Relaxed point defects in BiYW2N6 (R3)

Each is one defect in a periodic cell, named by the atoms that it adds and removes. Nearby atoms may have rearranged, and its site needn't be the most stable one. Unless it was free, the lattice is the bulk crystal's, which may come from another functional.

One interstitial Bi atom (Bi7N36W12Y6, charge +5), loosely relaxed in r2SCAN:
61
Lattice="5.5918 -6.4568 -4.6724 -2.7959 8.071 -4.6724 5.5918 6.4568 4.6724" pbc="T T T"
N 3.277 0.037 -7.64
N 3.977 2.854 -7.559
W 2.738 1.409 -6.189
Bi 2.75 4.721 -6.173
N 5.119 -1.351 -5.265
N 7.25 5.954 -5.283
N 4.311 1.218 -5.22
N 2.11 3.044 -4.976
N 4.467 5.456 -4.956
N 1.509 6.048 -4.937
Bi 5.606 3.17 -4.753
Bi 2.74 8.06 -4.672
Y 5.701 -3.141 -4.102
W 8.261 4.929 -3.9
W 5.528 -0.095 -3.781
W 2.779 4.944 -3.414
N 0.572 1.589 -3.125
N 3.446 -3.194 -3.033
N 5.97 1.775 -2.988
N 6.835 8.454 -2.991
N 1.292 8.51 -2.943
N 6.722 -1.126 -2.808
N 3.923 -0.427 -2.818
N 6.858 4.461 -2.846
N 4.102 9.364 -2.822
N 4.007 3.736 -2.749
N 3.248 6.551 -2.679
Y 8.319 1.563 -2.611
Y 2.895 1.656 -2.568
N 1.193 4.498 -2.61
Y 5.556 6.437 -2.458
Y -0.032 6.521 -2.483
W -0.062 3.012 -2.2
W 5.657 3.067 -1.462
W 2.773 -1.513 -1.428
W 8.354 -1.53 -1.432
W 2.602 8.101 -1.411
N 10.061 2.106 -0.85
N 1.819 2.637 -0.704
N 4.422 11.609 -0.704
N 8.171 0.08 -0.61
N 7.287 2.69 -0.607
N 7.141 6.809 -0.637
N 4.421 7.67 -0.558
Bi 5.396 9.605 -0.592
N 2.351 9.751 -0.563
N 4.487 2 -0.543
N 5.195 4.824 -0.524
N 2.374 -0.074 -0.444
N 1.547 7.021 -0.421
Bi 2.922 4.727 -0.179
Bi 8.441 4.807 -0.131
W 5.57 6.231 0.828
W 2.705 1.674 0.859
W 8.4 1.651 0.855
N 4.062 10.048 1.48
N 3.202 3.309 1.713
N 3.973 6.008 1.753
N 6.772 5.283 1.866
Y 5.52 3.208 2.164
Bi 5.48 6.454 4.487

One interstitial Bi atom (Bi7N36W12Y6, charge +3), loosely relaxed in r2SCAN:
61
Lattice="5.5918 -6.4568 -4.6724 -2.7959 8.071 -4.6724 5.5918 6.4568 4.6724" pbc="T T T"
N 3.26 0.033 -7.648
N 3.967 2.849 -7.564
Bi 2.745 4.83 -6.157
W 2.8 1.529 -6.099
N 5.149 -1.434 -5.286
N 4.435 1.124 -5.323
N 7.195 5.966 -5.264
N 2.412 3.079 -4.931
N 4.462 5.476 -4.937
N 1.443 6.023 -4.927
Bi 5.635 3.153 -4.779
Bi 2.693 8.006 -4.648
Y 5.678 -3.229 -4.093
W 8.272 4.942 -3.876
W 5.524 -0.145 -3.817
W 2.805 4.886 -3.411
N 0.571 1.62 -3.153
N 3.387 -3.17 -3.029
N 5.944 1.762 -2.993
N 6.839 8.479 -2.986
N 3.92 -0.41 -2.88
N 6.813 4.456 -2.875
N 1.266 8.495 -2.939
N 6.717 -1.17 -2.818
N 4.078 9.363 -2.826
N 3.997 3.738 -2.653
N 3.249 6.557 -2.743
Y 8.297 1.562 -2.594
N 1.204 4.482 -2.613
Y 2.884 1.642 -2.533
Y -0.024 6.507 -2.497
Y 5.582 6.459 -2.452
W -0.082 3.028 -2.196
W 5.656 3.06 -1.46
W 2.653 -1.544 -1.441
W 8.361 -1.523 -1.418
W 2.695 8.045 -1.363
N 10.055 2.091 -0.872
N 1.806 2.634 -0.7
N 4.28 11.742 -0.721
N 8.138 0.105 -0.613
N 7.302 2.708 -0.621
N 7.18 6.871 -0.627
N 4.421 7.636 -0.579
Bi 5.465 9.62 -0.582
N 2.312 9.738 -0.593
N 2.404 -0.039 -0.469
N 4.498 2.026 -0.503
N 5.209 4.841 -0.533
N 1.598 6.982 -0.402
Bi 2.902 4.715 -0.162
Bi 8.433 4.844 -0.138
W 5.541 6.25 0.798
W 2.719 1.642 0.876
W 8.37 1.652 0.859
N 4.034 10.065 1.485
N 3.197 3.301 1.724
N 6.782 5.294 1.79
N 3.964 6.031 1.753
Y 5.496 3.197 2.179
Bi 5.485 6.418 4.527

One interstitial Bi atom (Bi7N36W12Y6, charge +4, atomic moments summing to 0.7 μB), loosely relaxed in r2SCAN:
61
Lattice="5.5918 -6.4568 -4.6724 -2.7959 8.071 -4.6724 5.5918 6.4568 4.6724" pbc="T T T"
N 3.267 0.037 -7.644
N 3.973 2.852 -7.561
Bi 2.76 4.778 -6.165
W 2.777 1.459 -6.148
N 5.133 -1.396 -5.277
N 4.375 1.156 -5.27
N 7.223 5.968 -5.274
N 2.304 3.063 -4.938
N 4.476 5.46 -4.944
N 1.476 6.032 -4.937
Bi 5.631 3.168 -4.767
Bi 2.717 8.034 -4.657
Y 5.688 -3.191 -4.1
W 8.264 4.94 -3.89
W 5.521 -0.123 -3.794
W 2.795 4.907 -3.413
N 0.565 1.614 -3.145
N 3.41 -3.177 -3.032
N 5.955 1.766 -2.993
N 6.834 8.472 -2.988
N 6.826 4.461 -2.868
N 1.277 8.499 -2.942
N 6.723 -1.151 -2.813
N 3.923 -0.419 -2.844
N 4.084 9.361 -2.833
N 4.002 3.736 -2.69
N 3.244 6.552 -2.72
Y 2.883 1.649 -2.55
Y 8.307 1.563 -2.607
N 1.196 4.489 -2.615
Y -0.023 6.512 -2.495
Y 5.562 6.452 -2.454
W -0.08 3.028 -2.2
W 5.655 3.062 -1.463
W 2.71 -1.538 -1.425
W 8.359 -1.519 -1.43
W 2.653 8.069 -1.383
N 10.056 2.096 -0.861
N 1.815 2.634 -0.7
N 4.338 11.681 -0.707
N 8.152 0.096 -0.614
N 7.296 2.702 -0.621
N 7.156 6.851 -0.63
N 4.407 7.647 -0.567
Bi 5.451 9.609 -0.586
N 2.325 9.747 -0.582
N 2.382 -0.06 -0.456
N 4.492 2.01 -0.524
N 5.205 4.832 -0.527
N 1.575 6.998 -0.412
Bi 2.91 4.72 -0.172
Bi 8.44 4.821 -0.134
W 5.555 6.242 0.812
W 2.717 1.659 0.873
W 8.381 1.653 0.856
N 4.037 10.061 1.489
N 3.204 3.304 1.72
N 6.777 5.297 1.832
N 3.97 6.019 1.755
Y 5.513 3.206 2.173
Bi 5.48 6.442 4.506

One interstitial W atom (Bi6N36W13Y6, charge +6), loosely relaxed in r2SCAN:
61
Lattice="5.5918 -6.4568 -4.6724 -2.7959 8.071 -4.6724 5.5918 6.4568 4.6724" pbc="T T T"
N 3.285 0.101 -7.68
N 4.153 2.78 -7.455
W 2.858 1.475 -6.19
N 2.213 3.332 -5.553
N 4.381 1.075 -5.258
N 4.419 5.331 -5.28
N 7.331 5.924 -5.333
N 1.703 6.019 -5.282
N 5.21 -1.587 -5.193
Bi 2.826 -1.555 -4.762
Bi 5.542 3.175 -4.844
W 5.581 0.043 -3.775
W 2.728 4.927 -3.834
W 8.254 4.887 -3.772
N 3.531 -3.183 -3.056
N 3.991 3.616 -3.116
N 6.897 8.446 -3.083
N 6.903 -1.069 -2.988
N 3.949 -0.394 -2.956
N 6.011 1.712 -3.008
N 1.44 8.615 -3.036
Y 8.337 1.495 -2.89
N 1.153 4.377 -2.892
N 6.701 4.572 -2.93
N 3.188 6.456 -2.938
N 0.466 1.556 -2.846
Y 5.911 -3.129 -2.65
N 4.369 9.302 -2.703
Y 2.76 1.608 -2.544
Y 0.05 6.497 -2.52
Y 5.5 6.566 -2.427
W 6.217 9.81 -2.029
W 5.342 3.315 -1.593
W 8.495 -1.794 -1.527
W 2.811 -1.612 -1.426
W 2.777 8.092 -1.429
W 0.007 3.266 -1.342
N 7.981 -0.061 -0.679
N 9.852 2.077 -0.692
N 4.217 2.177 -0.714
N 7.013 2.697 -0.67
N 5.222 4.871 -0.58
N 1.501 6.995 -0.638
N 7.16 6.983 -0.579
N 4.52 11.708 -0.603
N 2.433 -0.005 -0.525
N 4.3 7.485 -0.461
N 2.45 9.686 -0.498
N 1.492 2.729 -0.387
Bi 5.443 -0.014 -0.28
Bi 2.77 4.861 -0.117
W 8.191 1.559 0.13
Bi 5.328 9.527 0.408
W 2.815 1.577 0.883
W 5.6 6.324 0.925
N 3.257 3.315 1.696
N 6.859 5.191 1.756
N 4.03 5.99 1.813
N 3.855 10.093 1.827
Y 5.656 3.109 2.201
Bi 5.621 6.408 4.438

One interstitial W atom (Bi6N36W13Y6, charge +5, atomic moments summing to 0.9 μB), loosely relaxed in r2SCAN:
61
Lattice="5.5918 -6.4568 -4.6724 -2.7959 8.071 -4.6724 5.5918 6.4568 4.6724" pbc="T T T"
N 3.279 0.1 -7.675
N 4.141 2.782 -7.482
W 2.816 1.521 -6.179
N 2.183 3.341 -5.565
N 4.368 1.103 -5.275
N 4.396 5.29 -5.31
N 1.716 6.044 -5.283
N 5.218 -1.587 -5.168
Bi 5.522 3.162 -4.852
Bi 2.812 -1.547 -4.777
W 5.59 0.024 -3.774
W 2.733 4.9 -3.837
W 8.229 4.911 -3.792
N 3.521 -3.128 -3.066
N 3.973 3.614 -3.106
N 6.896 8.461 -3.058
N 3.932 -0.386 -2.981
N 6.006 1.722 -3.037
N 3.209 6.441 -2.96
N 1.417 8.563 -3.032
N 6.887 -1.054 -2.915
Y 8.317 1.542 -2.865
N 1.13 4.386 -2.896
N 6.693 4.57 -2.933
N 0.469 1.548 -2.849
N 4.321 9.304 -2.689
Y 5.89 -3.146 -2.644
Y 2.767 1.597 -2.53
Y 0.031 6.526 -2.517
Y 5.507 6.578 -2.438
W 6.124 9.859 -2.054
W 5.392 3.282 -1.573
W 8.448 -1.755 -1.501
W 2.842 -1.604 -1.445
W 0.055 3.301 -1.361
W 2.764 8.086 -1.424
N 9.872 2.078 -0.73
N 4.24 2.152 -0.714
N 7.039 2.665 -0.689
N 4.556 11.664 -0.668
N 1.769 12.373 -0.677
N 8.041 -0.136 -0.55
N 5.227 4.866 -0.589
N 1.504 6.956 -0.627
N 7.15 6.98 -0.576
N 2.427 -0.015 -0.547
N 4.301 7.47 -0.489
N 2.435 9.656 -0.48
N 1.51 2.718 -0.412
Bi 5.482 -0.022 -0.21
Bi 2.834 4.901 -0.089
W 8.287 1.563 0.146
Bi 5.318 9.521 0.401
W 2.822 1.611 0.891
W 5.598 6.333 0.917
N 3.273 3.288 1.7
N 6.843 5.192 1.739
N 3.992 5.998 1.779
N 3.856 10.102 1.821
Y 5.653 3.126 2.215
Bi 5.639 6.385 4.469

N in place of one Y atom (Bi6N37W12Y5, charge +2), loosely relaxed in r2SCAN:
60
Lattice="5.5918 -6.4568 -4.6724 -2.7959 8.071 -4.6724 5.5918 6.4568 4.6724" pbc="T T T"
N 3.342 -0.003 -7.675
N 3.898 2.833 -7.75
W 2.847 1.658 -6.136
N 4.499 1.099 -5.397
N 2.521 3.322 -5.352
N 5.402 -1.66 -5.278
N 4.293 5.402 -5.272
N 7.171 5.91 -5.263
N 1.509 6.097 -5.287
Bi 0.056 3.427 -4.875
Bi 5.645 3.124 -4.786
W 5.558 0.003 -3.802
W 2.891 4.777 -3.786
W 8.362 4.872 -3.835
N 4.027 -0.571 -3.071
N 1.163 4.369 -3.058
N 1.128 8.457 -3.064
N 6.008 1.727 -2.985
N 3.249 6.547 -2.989
N 6.792 8.458 -3.011
N 3.289 -3.218 -2.907
N 6.853 -1.1 -2.946
N 4.105 3.824 -2.882
N 6.88 4.447 -2.878
N 3.967 9.308 -2.934
N 0.784 1.346 -2.677
Y 5.642 -3.151 -2.497
Y 8.327 1.605 -2.501
Y 0.124 6.447 -2.489
Y 5.591 6.425 -2.514
N 1.674 1.325 -1.681
W 2.821 -1.671 -1.642
W -0.171 3.278 -1.602
W 8.32 -1.605 -1.435
W 5.559 3.144 -1.442
W 2.912 8.061 -1.429
N 2.353 0.304 -1.083
N 1.661 2.43 -0.925
N 9.95 2.107 -0.652
N 5.205 4.945 -0.659
N 7.194 6.964 -0.663
N 4.363 11.838 -0.704
N 8.038 0.03 -0.584
N 7.232 2.749 -0.613
N 1.664 6.939 -0.598
N 2.411 9.699 -0.628
N 4.479 7.663 -0.543
N 4.424 2.218 -0.428
Bi 8.331 4.92 -0.249
Bi 5.577 -0.033 -0.051
Bi 2.833 4.95 -0.119
Bi 10.994 -0.054 -0.043
W 5.621 6.282 0.757
W 2.774 1.647 0.851
W 8.359 1.645 0.877
N 6.814 5.114 1.554
N 4.096 10.001 1.62
N 3.125 3.255 1.726
N 3.998 6.048 1.668
Y 5.491 3.19 2.197

N in place of one Y atom (Bi6N37W12Y5, charge -2), loosely relaxed in r2SCAN:
60
Lattice="5.5918 -6.4568 -4.6724 -2.7959 8.071 -4.6724 5.5918 6.4568 4.6724" pbc="T T T"
N 3.333 0.009 -7.665
N 3.975 2.868 -7.57
W 2.771 1.64 -6.153
N 4.467 1.109 -5.361
N 1.652 5.972 -5.383
N 5.127 -1.524 -5.271
N 2.469 3.274 -5.28
N 4.394 5.314 -5.282
N 7.24 5.978 -5.294
Bi 5.704 3.155 -4.811
W 5.427 0.07 -3.821
W 2.797 4.757 -3.828
W 8.401 4.85 -3.795
N 3.366 -3.27 -3.067
N 6.86 -1.146 -3.059
N 3.214 6.568 -3.095
N 6.841 8.392 -3.079
N 1.053 1.292 -2.973
N 6.02 1.724 -3.005
N 1.092 4.405 -2.972
N 4.035 3.877 -2.854
N 6.794 4.503 -2.945
N 1.222 8.594 -2.943
N 4.024 9.312 -2.9
N 4.074 -0.485 -2.829
Y 0.026 6.54 -2.563
Y 5.539 6.454 -2.575
Y 5.614 -3.135 -2.514
Y 8.349 1.604 -2.469
N 2.02 1.692 -2.523
W 8.367 -1.656 -1.465
W 2.727 -1.5 -1.466
W 5.454 3.149 -1.485
W 2.815 8.018 -1.498
W -0.01 3.398 -1.412
N 10.009 2.039 -0.802
N 7.26 2.656 -0.673
N 1.591 6.925 -0.695
N 7.149 6.967 -0.708
N 4.43 7.509 -0.674
N 7.975 -0.041 -0.591
N 4.297 2.192 -0.552
N 2.373 9.697 -0.627
N 4.409 11.693 -0.648
N 5.343 4.78 -0.486
N 2.437 -0.066 -0.408
N 1.443 2.897 -0.359
Bi 5.551 -0.131 -0.172
Bi 5.514 9.785 -0.164
Bi 8.201 4.688 -0.141
Bi 2.689 4.786 -0.087
W 5.529 6.321 0.659
W 8.337 1.622 0.813
W 2.77 1.641 0.905
N 4.021 9.995 1.617
N 3.294 3.345 1.696
N 6.948 5.109 1.674
N 4.137 6.177 1.82
Y 5.6 3.236 2.211
Bi 5.467 6.455 4.522

N in place of one Y atom (Bi6N37W12Y5, charge -4), loosely relaxed in r2SCAN:
60
Lattice="5.5918 -6.4568 -4.6724 -2.7959 8.071 -4.6724 5.5918 6.4568 4.6724" pbc="T T T"
N 3.312 -0.033 -7.631
N 3.914 2.821 -7.641
W 2.824 1.61 -6.126
N 1.685 5.785 -5.434
N 7.279 6.002 -5.367
N 5.183 -1.553 -5.28
N 4.439 1.052 -5.337
N 2.502 3.239 -5.27
N 4.45 5.325 -5.268
Bi 5.664 3.217 -4.714
N -0.25 7.592 -4.729
W 8.435 4.909 -3.875
W 5.439 0.01 -3.767
W 2.787 4.74 -3.797
N 3.322 -3.258 -3.113
N 6.773 -1.212 -3.056
N 6.748 4.507 -3.103
N 3.246 6.517 -3.103
N 3.958 9.28 -3.083
N 0.316 1.672 -3.029
N 6.024 1.667 -2.989
N 1.113 4.488 -2.969
N 6.823 8.425 -3.014
N 4.03 3.768 -2.877
N 1.267 8.57 -2.885
N 4.008 -0.514 -2.819
Y 5.643 -3.199 -2.523
Y 8.385 1.588 -2.499
Y 5.54 6.424 -2.509
Y 0.073 6.593 -2.51
W -0.162 3.407 -1.607
W 8.448 -1.686 -1.497
W 2.785 8.096 -1.495
W 2.837 -1.658 -1.382
W 5.528 3.226 -1.435
N 1.943 1.612 -0.954
N 4.336 11.598 -0.763
N 7.972 0.021 -0.705
N 9.938 2.021 -0.714
N 1.423 2.805 -0.676
N 7.252 2.789 -0.735
N 7.134 6.957 -0.681
N 4.457 7.618 -0.724
N 5.264 4.901 -0.648
N 1.634 6.924 -0.644
N 2.379 9.691 -0.637
N 4.489 2.201 -0.359
Bi 0.152 0.186 -0.193
Bi 5.601 9.652 -0.188
Bi 5.719 -0.033 -0.109
Bi 8.241 4.792 -0.066
Bi 2.785 4.898 -0.055
W 2.839 1.584 0.829
W 8.485 1.557 0.778
W 5.636 6.532 0.843
N 3.936 6.063 1.602
N 3.967 10.04 1.631
N 3.223 3.306 1.712
N 6.826 5.268 1.726
Y 5.586 3.194 2.087

N in place of one Y atom (Bi6N37W12Y5, charge -6), loosely relaxed in r2SCAN:
60
Lattice="5.5918 -6.4568 -4.6724 -2.7959 8.071 -4.6724 5.5918 6.4568 4.6724" pbc="T T T"
N 3.347 0.023 -7.676
N 4.142 2.802 -7.316
W 2.724 1.638 -6.15
N 1.702 5.938 -5.392
N 5.185 -1.567 -5.327
N 4.484 1.085 -5.314
N 4.454 5.285 -5.318
N 2.47 3.249 -5.207
Bi 5.549 3.119 -4.81
W 5.456 -0.036 -3.874
W 2.782 4.779 -3.825
W 8.389 4.875 -3.84
N 3.379 -3.18 -3.13
N 0.431 1.7 -3.127
N 3.341 6.568 -3.08
N 6.069 1.662 -3.024
N 6.812 4.542 -2.955
N 6.977 8.432 -3.044
N 1.35 8.453 -3.031
N 6.87 -1.196 -2.946
N 4.028 -0.493 -2.893
N 4.091 3.816 -2.921
N 1.191 4.522 -2.905
N 4.103 9.323 -2.859
Y 5.632 -3.208 -2.551
Y 8.391 1.614 -2.556
Y 5.595 6.547 -2.584
Y 0.004 6.543 -2.494
N 1.402 1.791 -2.216
W 0.071 3.075 -1.601
W 5.431 3.056 -1.603
W 8.359 -1.611 -1.514
W 2.734 -1.485 -1.471
W 2.768 8.076 -1.525
N 9.944 2.008 -0.79
N 7.242 2.654 -0.658
N 4.48 7.591 -0.71
N 4.416 11.71 -0.73
N 1.753 12.479 -0.706
N 4.284 2.178 -0.581
N 1.657 6.904 -0.632
N 7.175 6.933 -0.629
N 2.362 9.688 -0.643
N 8.098 -0.062 -0.51
N 5.332 4.792 -0.519
N 2.488 -0.119 -0.311
Bi 8.53 4.719 -0.196
Bi 5.579 9.655 -0.227
Bi 5.448 -0.162 -0.123
Bi 2.68 4.832 -0.078
N 1.404 2.888 -0.046
W 5.559 6.228 0.633
W 8.272 1.694 0.688
W 2.686 1.744 0.913
N 3.934 6.097 1.647
N 3.994 10.06 1.601
N 3.409 3.251 1.788
N 6.805 5.367 1.835
Y 5.678 3.273 2.182
Bi 5.515 6.4 4.48

N in place of one Y atom (Bi6N37W12Y5, charge +1, atomic moments summing to 0.8 μB), loosely relaxed in r2SCAN:
60
Lattice="5.5918 -6.4568 -4.6724 -2.7959 8.071 -4.6724 5.5918 6.4568 4.6724" pbc="T T T"
N 3.874 2.834 -7.779
N 3.348 -0.011 -7.667
W 2.85 1.667 -6.143
N 4.495 1.102 -5.404
N 2.522 3.327 -5.364
N 5.407 -1.657 -5.287
N 4.277 5.413 -5.291
N 7.161 5.903 -5.254
N 1.473 6.117 -5.243
Bi 0.021 3.439 -4.894
Bi 5.652 3.131 -4.765
W 5.568 -0.01 -3.803
W 2.89 4.777 -3.793
W 8.392 4.876 -3.835
N 4.025 -0.616 -3.085
N 1.16 4.364 -3.07
N 1.119 8.457 -3.053
N 6.012 1.71 -2.99
N 3.251 6.537 -2.991
N 6.787 8.442 -3.006
N 3.947 9.298 -2.958
N 3.279 -3.246 -2.868
N 6.838 -1.108 -2.948
N 4.106 3.818 -2.891
N 6.888 4.435 -2.893
N 0.745 1.318 -2.649
Y 5.644 -3.149 -2.497
Y 8.329 1.603 -2.485
Y 0.136 6.443 -2.497
Y 5.593 6.407 -2.505
N 1.727 1.339 -1.707
W 2.825 -1.615 -1.619
W -0.138 3.281 -1.588
W 8.348 -1.603 -1.435
W 5.55 3.17 -1.421
W 2.901 8.061 -1.439
N 2.343 0.281 -1.078
N 1.652 2.442 -0.916
N 5.198 4.927 -0.667
N 7.192 6.956 -0.673
N 4.342 11.792 -0.729
N 8.037 0.034 -0.598
N 9.942 2.105 -0.631
N 7.222 2.751 -0.6
N 1.658 6.924 -0.61
N 4.47 7.647 -0.55
N 2.4 9.684 -0.634
N 4.419 2.204 -0.421
Bi 8.305 4.933 -0.255
Bi 11.015 0.004 -0.052
Bi 2.869 4.957 -0.122
Bi 5.615 -0.003 -0.043
W 2.79 1.659 0.849
W 5.652 6.376 0.806
W 8.382 1.657 0.884
N 6.81 5.127 1.533
N 3.964 6.032 1.648
N 4.102 9.982 1.617
N 3.124 3.237 1.748
Y 5.523 3.204 2.192

N in place of one Y atom (Bi6N37W12Y5, charge -1, atomic moments summing to 0.8 μB), loosely relaxed in r2SCAN:
60
Lattice="5.5918 -6.4568 -4.6724 -2.7959 8.071 -4.6724 5.5918 6.4568 4.6724" pbc="T T T"
N 3.329 0.012 -7.652
N 3.98 2.847 -7.573
W 2.77 1.641 -6.146
N 4.475 1.12 -5.356
N 1.621 5.972 -5.372
N 5.124 -1.519 -5.267
N 2.476 3.276 -5.281
N 4.375 5.329 -5.288
N 7.226 5.97 -5.28
Bi 5.679 3.15 -4.817
W 5.425 0.056 -3.821
W 2.813 4.749 -3.815
W 8.401 4.863 -3.785
N 3.352 -3.256 -3.072
N 6.839 -1.144 -3.051
N 3.233 6.55 -3.076
N 6.854 8.411 -3.064
N 1.057 1.327 -2.993
N 6.021 1.726 -3.009
N 1.105 4.407 -2.963
N 1.233 8.581 -2.951
N 4.045 -0.482 -2.855
N 4.051 3.848 -2.877
N 6.809 4.495 -2.928
N 4.035 9.302 -2.89
N 2.026 1.71 -2.551
Y 5.556 6.457 -2.58
Y 5.619 -3.152 -2.511
Y 8.362 1.607 -2.481
Y 0.031 6.543 -2.546
W 8.367 -1.65 -1.46
W 2.744 -1.493 -1.467
W 5.488 3.096 -1.5
W 2.821 8.025 -1.473
W -0.015 3.401 -1.41
N 9.996 2.043 -0.8
N 7.224 2.668 -0.653
N 1.598 6.914 -0.688
N 7.15 6.963 -0.696
N 4.383 11.716 -0.666
N 7.99 -0.027 -0.591
N 4.453 7.534 -0.648
N 2.388 9.671 -0.608
N 4.321 2.184 -0.54
N 5.302 4.796 -0.544
N 2.441 -0.039 -0.441
N 1.433 2.886 -0.362
Bi 5.513 9.843 -0.181
Bi 5.562 -0.138 -0.134
Bi 8.221 4.709 -0.143
Bi 2.672 4.785 -0.085
W 5.521 6.248 0.626
W 8.355 1.61 0.829
W 2.772 1.637 0.906
N 4.039 10.008 1.614
N 3.284 3.328 1.707
N 6.899 5.137 1.661
N 4.11 6.16 1.788
Y 5.592 3.209 2.216
Bi 5.477 6.463 4.518

N in place of one Y atom (Bi6N37W12Y5, charge -3, atomic moments summing to 0.8 μB), loosely relaxed in r2SCAN:
60
Lattice="5.5918 -6.4568 -4.6724 -2.7959 8.071 -4.6724 5.5918 6.4568 4.6724" pbc="T T T"
N 3.325 0.01 -7.664
N 4.001 2.884 -7.523
W 2.742 1.638 -6.172
N 4.467 1.099 -5.359
N 1.658 5.976 -5.364
N 5.133 -1.549 -5.264
N 4.4 5.324 -5.275
N 7.254 5.985 -5.32
N 2.494 3.267 -5.249
Bi 5.678 3.132 -4.817
W 5.427 0.057 -3.846
W 2.792 4.75 -3.838
W 8.377 4.852 -3.807
N 3.382 -3.25 -3.069
N 3.243 6.592 -3.072
N 6.863 8.391 -3.093
N 6.887 -1.184 -3.05
N 1.02 1.405 -2.977
N 6.025 1.709 -2.996
N 1.094 4.421 -2.961
N 1.236 8.568 -2.975
N 6.791 4.508 -2.935
N 4.047 9.331 -2.867
N 4.094 -0.505 -2.832
N 4.042 3.901 -2.834
N 2.109 1.623 -2.652
Y 5.539 6.468 -2.558
Y 5.614 -3.124 -2.506
Y 8.352 1.609 -2.484
Y 0.009 6.531 -2.547
W 8.342 -1.628 -1.474
W 2.723 -1.484 -1.469
W 5.421 3.125 -1.529
W 2.815 8.004 -1.5
W -0.005 3.36 -1.419
N 9.995 2.026 -0.814
N 1.6 6.917 -0.674
N 7.116 6.983 -0.705
N 4.42 11.693 -0.655
N 7.994 -0.038 -0.574
N 4.255 2.189 -0.59
N 7.274 2.656 -0.649
N 4.431 7.542 -0.636
N 2.35 9.696 -0.635
N 5.352 4.767 -0.46
N 2.426 -0.068 -0.4
N 1.441 2.858 -0.362
Bi 5.514 -0.137 -0.148
Bi 8.217 4.689 -0.135
Bi 2.699 4.771 -0.082
Bi 5.526 9.804 -0.135
W 5.53 6.29 0.646
W 8.315 1.654 0.794
W 2.759 1.652 0.909
N 4.006 10.008 1.619
N 3.313 3.329 1.695
N 6.952 5.156 1.701
N 4.106 6.169 1.796
Y 5.603 3.244 2.219
Bi 5.443 6.434 4.495

N in place of one Y atom (Bi6N37W12Y5, charge -5, atomic moments summing to 0.9 μB), loosely relaxed in r2SCAN:
60
Lattice="5.5918 -6.4568 -4.6724 -2.7959 8.071 -4.6724 5.5918 6.4568 4.6724" pbc="T T T"
N 3.338 0.039 -7.677
N 4.157 2.796 -7.307
W 2.725 1.639 -6.149
N 1.692 5.924 -5.379
N 7.324 6.021 -5.36
N 5.187 -1.575 -5.3
N 4.472 1.072 -5.303
N 4.446 5.281 -5.324
N 2.445 3.246 -5.233
Bi 5.545 3.112 -4.817
W 5.445 -0.051 -3.869
W 2.784 4.792 -3.822
W 8.389 4.875 -3.829
N 3.367 -3.179 -3.13
N 0.429 1.698 -3.115
N 3.34 6.547 -3.083
N 6.866 -1.208 -2.959
N 6.072 1.658 -3.017
N 1.367 8.461 -3.023
N 6.968 8.465 -3.047
N 4.028 -0.496 -2.876
N 4.092 3.786 -2.949
N 1.205 4.529 -2.895
N 6.813 4.537 -2.945
N 4.101 9.331 -2.868
Y 5.636 -3.22 -2.566
Y 8.389 1.628 -2.552
Y 5.6 6.546 -2.596
Y 0.004 6.553 -2.488
N 1.401 1.792 -2.226
W 5.439 3.046 -1.608
W 0.06 3.086 -1.602
W 8.354 -1.621 -1.516
W 2.755 -1.491 -1.454
W 2.759 8.088 -1.517
N 9.954 2.011 -0.779
N 7.256 2.675 -0.666
N 4.49 7.599 -0.74
N 4.412 11.714 -0.726
N 4.307 2.168 -0.575
N 1.651 6.909 -0.633
N 7.168 6.928 -0.636
N 2.375 9.688 -0.619
N 8.086 -0.059 -0.525
N 5.305 4.8 -0.547
N 2.496 -0.118 -0.31
Bi 8.498 4.716 -0.215
Bi 5.561 9.657 -0.226
Bi 5.461 -0.156 -0.12
N 1.424 2.868 -0.053
Bi 2.679 4.846 -0.076
W 5.571 6.212 0.63
W 8.297 1.687 0.711
W 2.684 1.753 0.907
N 3.946 6.124 1.633
N 4.004 10.082 1.629
N 3.413 3.268 1.782
N 6.806 5.349 1.803
Y 5.672 3.261 2.194
Bi 5.52 6.392 4.481

N in place of one Bi atom (Bi5N37W12Y6, charge +2), loosely relaxed in r2SCAN:
60
Lattice="5.5918 -6.4568 -4.6724 -2.7959 8.071 -4.6724 5.5918 6.4568 4.6724" pbc="T T T"
N 3.366 0.265 -7.995
N 3.917 2.437 -7.866
W 2.746 1.587 -6.15
N 4.414 1.05 -5.34
N 2.507 3.23 -5.344
N 4.32 5.38 -5.3
N 7.159 5.936 -5.335
N 1.565 5.957 -5.289
N 5.23 -1.607 -5.239
Bi 5.519 3.122 -4.816
W 8.354 4.75 -3.949
N -1.616 7.798 -3.949
W 5.445 0.035 -3.759
W 2.831 4.884 -3.824
N 4.042 3.629 -3.053
N 3.289 -3.106 -3.032
N 6.702 -1.187 -3.011
N 0.346 1.651 -3.028
N 6.092 1.688 -3.038
N 1.236 4.357 -2.968
N 3.234 6.497 -2.978
N 1.205 8.498 -3.03
N 3.915 9.331 -3.004
N 6.805 4.502 -2.921
N 3.901 -0.237 -2.778
N 6.741 8.58 -2.832
Y 5.608 -3.251 -2.582
Y 8.391 1.585 -2.469
Y 2.668 1.775 -2.532
Y 5.58 6.489 -2.519
Y 0.155 6.412 -2.427
W 2.799 -1.838 -1.571
W 5.591 3.331 -1.529
W 2.828 8.133 -1.499
W 8.421 -1.641 -1.45
W -0.072 3.169 -1.416
N 4.279 2.048 -0.685
N 5.167 4.891 -0.657
N 7.134 6.897 -0.678
N 1.612 6.989 -0.651
N 4.393 7.614 -0.665
N 4.342 11.685 -0.725
N 8.017 0.081 -0.591
N 9.857 2.17 -0.583
N 1.536 2.614 -0.591
N 7.113 2.796 -0.64
N 2.411 9.768 -0.588
N 2.054 -0.219 -0.284
Bi 5.607 0.029 -0.16
Bi 8.397 4.746 -0.148
Bi 2.615 4.974 -0.116
Bi 5.643 9.64 -0.095
W 2.97 1.723 0.702
W 8.421 1.462 0.812
W 5.561 6.418 0.864
N 3.88 5.963 1.616
N 6.782 5.291 1.687
N 4 10.21 1.701
N 3.099 3.204 1.759
Y 5.557 3.278 2.135
